Relaxed structures from a DFT study of an O vacancy near the interface of monoclinic HfO2(001) on amorphous SiO2

They can include metastable forms and reference structures, such as a clean host or a free molecule. Learned potentials proposed many of the starting structures, and made any amorphous part.

A periodic cell (Hf100O355Si78, charge +1, net moment 1 μB), relaxed in HSE06:
533
Lattice="11.5873 11.5557 0 -11.3424 11.5557 0 0 0 26.6217" pbc="T T T"
O 0.529 4.083 0.05
O -0.966 1.836 0.105
O 2.885 8.651 0.098
O -3.517 8.838 0.114
O 7.938 8.846 0.113
O -8.009 11.329 0.095
O 3.45 11.324 0.109
O -0.846 13.392 0.111
O 0.649 15.637 0.059
O 3.005 20.202 0.091
O 1.192 6.738 0.223
O 1.306 18.294 0.212
O -5.19 15.713 0.314
O 6.273 15.708 0.312
O -1.824 5.305 0.537
O 0.599 9.304 0.543
O -8.556 13.858 0.516
O 2.904 13.85 0.528
O -1.712 16.858 0.535
O 0.716 20.864 0.51
O -3.883 11.816 0.629
O 7.583 11.824 0.619
O 5.482 7.025 0.738
Hf -5.774 11.408 0.675
Hf 5.696 11.418 0.665
O -5.997 7.011 0.77
Hf 3.576 6.787 0.921
Hf 3.677 18.343 0.944
Hf -1.463 9.022 0.982
Hf -1.34 20.574 0.968
Hf 0.786 2.233 1.217
Hf -3.714 4.496 1.25
Hf 0.904 13.791 1.227
Hf -3.592 16.056 1.254
Hf -2.217 12.356 1.411
Hf 9.252 12.352 1.404
Hf -6.619 14.752 1.385
Hf 4.842 14.755 1.391
Hf -9.056 10.101 1.55
Hf 0.123 5.584 1.575
Hf 2.407 10.107 1.563
Hf 0.251 17.148 1.583
Hf -4.638 7.999 1.683
Hf 6.821 8.011 1.685
O 3.619 4.916 1.76
O -10.145 11.874 1.78
O 1.306 11.861 1.79
O -3.037 14.252 1.819
O 8.437 14.253 1.813
O 3.733 16.465 1.761
O -5.608 9.735 1.892
O 5.836 9.746 1.896
O -0.813 7.367 2.034
O -0.714 18.915 2.01
O -1.332 10.699 2.413
O 10.129 10.697 2.401
O -5.871 13.014 2.366
O 5.59 13.012 2.366
O 0.907 3.781 2.538
O -3.7 6.176 2.476
O 1.029 15.337 2.546
O -3.612 17.738 2.476
O 3.287 8.347 2.567
O -8.177 8.36 2.568
O -0.639 1.751 2.739
O -2.839 8.673 2.731
O 8.617 8.675 2.72
O -0.522 13.308 2.742
O 1.666 6.262 2.829
O -7.607 10.966 2.786
O 3.843 10.969 2.803
O -5.045 15.588 2.832
O 6.43 15.586 2.827
O 1.791 17.832 2.828
O -7.798 14.413 3.225
O 3.675 14.424 3.238
O -1.022 16.677 3.23
O -1.117 5.139 3.252
O 1.283 9.747 3.349
O -3.195 12.124 3.29
O 8.268 12.122 3.28
O 1.373 21.298 3.27
O -5.57 7.586 3.498
O 5.853 7.592 3.491
Hf 2.625 4.609 3.69
Hf -1.963 6.977 3.717
Hf -6.629 9.35 3.747
Hf 4.827 9.37 3.743
Hf -11.121 11.561 3.652
Hf 0.337 11.565 3.667
Hf -4.201 13.858 3.687
Hf 7.274 13.855 3.684
Hf 2.739 16.184 3.696
Hf -1.847 18.531 3.711
Hf -7.367 12.61 4.031
Hf 4.098 12.626 4.033
Hf 1.759 7.888 4.079
Hf -2.801 10.316 4.097
Hf 8.679 10.308 4.09
Hf 1.89 19.493 4.13
Hf -0.602 3.356 4.159
Hf -5.149 5.692 4.179
Hf -0.489 14.918 4.155
Hf -5.033 17.258 4.179
O -9.401 12.352 4.411
O 2.059 12.379 4.398
O -2.605 3.049 4.507
O 4.305 5.415 4.488
O -4.805 10.035 4.46
O 6.661 10.033 4.45
O -2.491 14.601 4.512
O 4.442 16.953 4.479
O -0.216 7.646 4.606
O -0.117 19.12 4.569
O 10.552 10.563 5.046
O -5.476 12.879 5.039
O 5.993 12.887 5.038
O 1.311 3.651 5.102
O -3.247 5.939 5.125
O -0.908 10.535 5.063
O 1.426 15.189 5.106
O -3.138 17.499 5.123
O -7.823 8.254 5.16
O 3.491 8.342 5.2
O -0.304 1.479 5.338
O -7.082 10.725 5.35
O -0.195 13.02 5.334
O 2.054 6.104 5.417
O -2.523 8.378 5.386
O 4.408 10.738 5.352
O -4.744 15.349 5.389
O 6.731 15.342 5.389
O 2.185 17.631 5.414
O -2.388 19.949 5.373
O -3.178 11.296 5.927
O 8.293 11.312 5.912
O -7.742 13.61 5.899
O 3.721 13.583 5.919
O 1.487 20.529 5.92
O -0.965 4.392 5.959
O 5.937 6.632 6.043
O -0.847 15.944 5.956
O -5.518 6.587 6.054
Hf 1.601 1.741 6.286
Hf -2.981 4.057 6.349
Hf -5.183 10.96 6.299
Hf 6.315 10.973 6.282
Hf 1.714 13.302 6.275
Hf -2.862 15.616 6.348
Hf -0.487 20.178 6.344
Hf 3.92 6.35 6.388
Hf -0.704 8.624 6.372
Hf 4.041 17.913 6.377
Hf -8.358 9.656 6.747
Hf -1.441 11.984 6.714
Hf 10.039 11.981 6.714
Hf -6.019 14.306 6.718
Hf 5.446 14.311 6.723
Hf 0.771 5.069 6.789
Hf -3.793 7.334 6.803
Hf 3.197 9.7 6.79
Hf 0.892 16.622 6.792
Hf -3.64 18.911 6.79
O -9.325 11.449 7.041
O 2.084 11.388 6.973
O 4.37 4.54 7.14
O -4.753 9.122 7.106
O 6.715 9.137 7.108
O -2.368 13.795 7.136
O 9.095 13.794 7.133
O 4.483 16.086 7.138
O -0.135 6.884 7.23
O -0.027 18.414 7.238
O -0.59 10.272 7.632
O -0.461 21.836 7.644
O 1.651 3.359 7.71
O -5.132 12.603 7.658
O 6.326 12.596 7.663
O 1.768 14.905 7.71
O -2.895 5.654 7.776
O -7.467 7.957 7.767
O 4.019 7.961 7.773
O -2.775 17.214 7.766
O 0.107 1.291 7.949
O -6.679 10.518 7.934
O 4.764 10.512 7.926
O 0.239 12.827 7.945
O 2.453 5.913 8.031
O -2.12 8.193 8.029
O -4.319 15.177 7.994
O 7.143 15.175 7.996
O 2.569 17.47 8.039
O -1.989 19.75 8.031
O 1.926 9.235 8.377
O -2.51 11.637 8.52
O 8.948 11.636 8.512
O -7.06 13.988 8.534
O 4.406 13.989 8.54
O 2.133 20.859 8.509
O -0.307 4.715 8.613
O -0.189 16.26 8.618
O -4.805 7.031 8.683
O 6.674 7.033 8.68
Hf -5.807 8.806 8.946
Hf -10.373 11.115 8.878
Hf 1.075 11.091 8.858
Hf -3.432 13.426 8.907
Hf 8.04 13.427 8.907
Hf 3.326 4.203 8.975
Hf 5.688 8.793 8.954
Hf 3.445 15.764 8.975
Hf -1.236 6.509 9.073
Hf -1.111 18.068 9.07
Hf -6.641 12.152 9.29
Hf 4.829 12.162 9.293
Hf 0.161 2.896 9.376
Hf -4.367 5.202 9.449
Hf 2.486 7.544 9.445
Hf -2.102 9.831 9.372
Hf 9.386 9.833 9.36
Hf 0.28 14.446 9.373
Hf -4.238 16.756 9.44
Hf 2.61 19.109 9.458
O 2.825 11.788 9.627
O -4.081 9.535 9.732
O 7.401 9.535 9.733
O -8.636 11.817 9.666
O -1.825 2.442 9.868
O 0.529 7.09 9.922
O -1.704 13.985 9.87
O -6.246 16.447 9.861
O 5.216 16.444 9.863
O 0.65 18.654 9.924
O -0.213 10.13 10.189
O -0.082 21.695 10.201
O 2.024 3.184 10.303
O -4.756 12.398 10.255
O 6.711 12.403 10.257
O 2.143 14.728 10.298
O -2.498 5.379 10.399
O -7.041 7.736 10.392
O 4.429 7.735 10.384
O -2.377 16.925 10.39
O 0.467 0.997 10.549
O -6.331 10.228 10.517
O 5.146 10.229 10.503
O 0.589 12.537 10.535
O -4.004 14.844 10.532
O 7.464 14.847 10.536
O 2.833 5.609 10.624
O 2.955 17.151 10.635
O -1.771 7.917 10.718
O -1.646 19.467 10.728
O 2.116 8.855 11.044
O -2.498 10.945 11.139
O 8.973 10.957 11.134
O -7.025 13.179 11.066
O 4.435 13.169 11.058
O 2.232 20.383 11.11
O -0.209 3.87 11.252
O -0.088 15.413 11.251
O -4.751 6.111 11.516
Hf -9.022 12.765 11.531
Hf 2.436 12.762 11.514
O -4.625 17.674 11.512
Hf -2.244 3.622 11.595
Hf 4.713 5.922 11.626
Hf -4.409 10.456 11.611
Hf 7.069 10.459 11.607
Hf -2.125 15.176 11.589
Hf 4.828 17.473 11.632
Hf 0.114 8.253 11.699
Hf 0.237 19.797 11.717
Hf -0.71 11.538 11.829
Hf 10.759 11.532 11.835
Hf -5.214 13.753 11.798
Hf 6.252 13.754 11.801
Hf -7.615 9.46 11.905
Hf 3.858 9.466 11.884
Hf 1.558 4.596 12.028
Hf 1.673 16.142 12.034
O -8.445 11.136 12.339
O 3.012 11.132 12.319
Hf -3.057 7.027 12.393
O -3.944 8.754 12.372
O 7.524 8.759 12.377
Hf -2.932 18.585 12.396
O -6.335 15.413 12.488
O 5.126 15.407 12.488
O 1.471 6.899 12.56
O 1.584 18.415 12.571
O -0.445 9.838 12.696
O -0.331 21.386 12.704
O 2.542 2.894 12.844
O -1.71 13.201 12.796
O 9.757 13.209 12.796
O 2.66 14.436 12.837
O -4.14 12.225 12.878
O 7.33 12.227 12.879
O -7.463 7.694 12.996
O 4.007 7.713 12.986
O -3.728 14.622 13.04
O 7.735 14.625 13.043
O -2.112 4.941 13.089
O -6.012 10.506 13.088
O 5.451 10.514 13.073
O 0.814 12.206 13.144
O -1.996 16.498 13.081
O -0.983 7.071 13.161
O -10.65 12.201 13.154
O -0.859 18.62 13.179
O 3.283 5.398 13.258
O 3.405 16.933 13.273
Si -7.346 14.661 13.543
Si 4.111 14.658 13.543
O 0.479 4.796 13.643
Si 2.718 6.89 13.584
O -6.567 13.154 13.598
O 4.9 13.153 13.589
Si -3.096 13.256 13.648
Si 8.371 13.26 13.65
O 0.587 16.325 13.649
Si 2.835 18.426 13.592
Si -0.877 5.587 13.936
Si -0.761 17.13 13.94
Si -6.314 11.607 14.239
Si 5.154 11.608 14.232
O 1.602 9.821 14.26
O 1.721 21.368 14.265
O -3.388 6.926 14.366
O -3.272 18.478 14.367
Si -10.643 11.272 14.468
Si 0.824 11.279 14.461
O 2.308 7.407 15.06
O -0.681 11.013 15.051
O 10.78 11.01 15.054
O -7.548 11.052 15.073
O 3.917 11.054 15.064
O -7.444 15.083 15.051
O 4.001 15.054 15.058
O 2.42 18.952 15.064
O -3.147 13.232 15.268
O 8.317 13.235 15.27
O -5.209 11.807 15.384
O 6.257 11.807 15.379
O -1.046 5.386 15.534
Si 1.615 8.799 15.531
O -0.939 16.923 15.536
Si 1.733 20.346 15.537
O -2.498 9.102 15.559
O 8.963 9.097 15.558
O -9.836 11.949 15.719
O 1.632 11.961 15.708
Si -3.235 7.657 15.777
Si -3.116 19.208 15.778
O 0.07 8.641 15.948
Si -1.109 9.767 16.01
O 0.188 20.195 15.958
Si -0.993 21.32 16.011
Si -4.455 12.941 16.236
Si 7.006 12.942 16.234
Si -8.57 11.116 16.305
Si 2.897 11.127 16.297
O -4.693 7.855 16.419
O 6.769 7.852 16.42
O -5.345 14.294 16.431
O 6.114 14.295 16.427
Si -6.738 15.137 16.49
Si 4.72 15.135 16.489
O -9.009 9.587 16.676
O 2.454 9.6 16.672
O 4.773 5.154 16.786
O 4.886 16.712 16.769
O -2.432 6.881 16.98
O -2.312 18.432 16.98
Si -1.204 5.842 17.075
Si -1.088 17.388 17.076
O -1.219 10.314 17.507
O 10.231 10.317 17.505
O -7.815 14.511 17.503
O 3.652 14.525 17.522
O 0.156 6.56 17.574
O -7.938 11.869 17.57
O 3.532 11.882 17.559
O 0.278 18.102 17.565
O -6.888 7.705 17.654
O 4.574 7.707 17.658
O -4.139 12.33 17.695
O 7.317 12.334 17.695
Si -5.38 8.314 17.788
Si 6.082 8.316 17.788
Si 4.201 6.149 17.935
O -5.147 9.899 17.877
O 6.316 9.902 17.872
Si 4.323 17.703 17.927
O 2.623 5.992 18.128
O 2.746 17.551 18.128
O -1.443 4.673 18.214
O -1.326 16.224 18.219
Si -8.267 13.241 18.372
Si 3.197 13.245 18.375
O 1.503 1.708 18.7
Si -4.43 11.08 18.715
Si 7.029 11.083 18.715
O 1.624 13.259 18.701
Si 1.203 6.363 18.78
Si 1.323 17.915 18.774
Si -1.396 10.581 19.074
Si 10.062 10.585 19.072
O -4.808 7.69 19.184
O 6.656 7.697 19.185
O 5.105 17.212 19.25
O 4.977 5.665 19.264
O -2.993 10.687 19.367
O 8.466 10.695 19.37
O -0.599 11.926 19.449
O 10.864 11.929 19.442
O 1.331 7.71 19.641
O 1.441 19.266 19.631
Si -0.752 4.374 19.684
O 0.655 5.174 19.724
O -7.361 13.282 19.689
O 4.097 13.276 19.696
Si -0.63 15.927 19.687
O 0.778 16.727 19.721
Si 0.385 1.464 19.849
O -0.712 9.382 19.928
O -5.506 11.391 19.875
O 5.951 11.386 19.874
Si 0.509 13.019 19.853
O -0.598 20.941 19.924
O -0.446 2.829 19.991
O -0.323 14.383 19.995
Si -5.323 6.43 20.052
Si 6.145 6.437 20.055
O -4.086 5.451 20.327
O -3.96 17.012 20.323
Si 0.73 8.912 20.505
O -9.648 10.117 20.455
O 1.823 10.118 20.464
Si 0.845 20.469 20.497
Si -6.521 12.34 20.685
Si 4.942 12.338 20.69
O -1.673 4.856 20.926
O -1.548 16.415 20.929
O -10.16 12.549 21.2
O 1.308 12.55 21.205
O -6.003 6.825 21.479
O 5.469 6.833 21.483
O -7.664 11.542 21.548
O -5.516 13.271 21.524
O 5.955 13.27 21.519
Si -3.137 5.008 21.554
Si -9.267 11.231 21.581
Si 2.2 11.233 21.59
O 3.803 11.543 21.561
Si -3.014 16.566 21.552
O -6.11 15.758 21.986
O 5.349 15.754 21.991
O 0.554 8.475 22.06
O -3.591 15.146 22.143
O 0.668 20.032 22.051
O 7.871 15.146 22.152
Si -5.092 14.559 22.372
Si 6.37 14.556 22.374
Si 5.036 5.706 22.559
Si 5.158 17.259 22.563
O -3.165 6.183 22.694
O -3.049 17.739 22.694
O -9.747 10.603 23.02
O 1.717 10.606 23.028
O 3.54 5.82 23.093
O 3.667 17.38 23.106
Si 0.75 9.331 23.414
Si 0.873 20.884 23.406
O -5.464 5.843 23.853
O -5.28 14.041 23.905
O 6.175 14.033 23.905
O -5.349 17.402 23.854
Si -4.067 6.605 23.988
O -0.686 9.807 23.958
Si -3.951 18.161 23.987
O -0.56 21.362 23.96
O -4.335 8.168 24.257
O 7.124 8.169 24.254
O -1.203 12.251 24.342
O 10.263 12.251 24.333
O -0.227 2.981 24.416
O 1.706 4.678 24.36
O -0.09 14.532 24.422
O 1.826 16.25 24.371
Si 3.218 5.171 24.547
O -3.178 10.413 24.506
O 8.286 10.412 24.499
O 1.333 8.414 24.612
O -7.808 12.988 24.59
O 3.649 12.982 24.599
Si 3.34 16.733 24.56
O 1.462 19.96 24.595
O -0.755 5.497 24.765
Si -1.651 10.761 24.807
Si 9.813 10.762 24.802
O -0.643 17.042 24.767
Si -6.532 13.989 24.899
Si 4.923 13.986 24.9
O -7.207 15.444 24.937
O 4.249 15.44 24.941
Si 0.332 4.354 25.061
Si 0.454 15.911 25.07
Si -0.367 1.61 25.207
Si -0.243 13.164 25.215
O -3.316 6.029 25.311
Si -4.182 9.41 25.298
Si 7.28 9.412 25.292
O -3.203 17.582 25.308
O 3.451 6.224 25.691
O -5.512 10.193 25.723
O 5.95 10.199 25.715
O -10.207 12.64 25.684
O 1.253 12.628 25.695
O 3.581 17.777 25.71
Si -1.778 6.211 25.782
Si -1.665 17.763 25.779
O -1.31 7.711 26.033
Si 2.889 12.65 25.992
Si -8.57 12.655 25.982
O -1.203 19.267 26.016
Si 1.386 8.219 26.206
Si 1.508 19.772 26.191
O -1.482 10.757 26.427
O 9.975 10.764 26.421
O -6.13 13.386 26.371
O 5.327 13.385 26.372
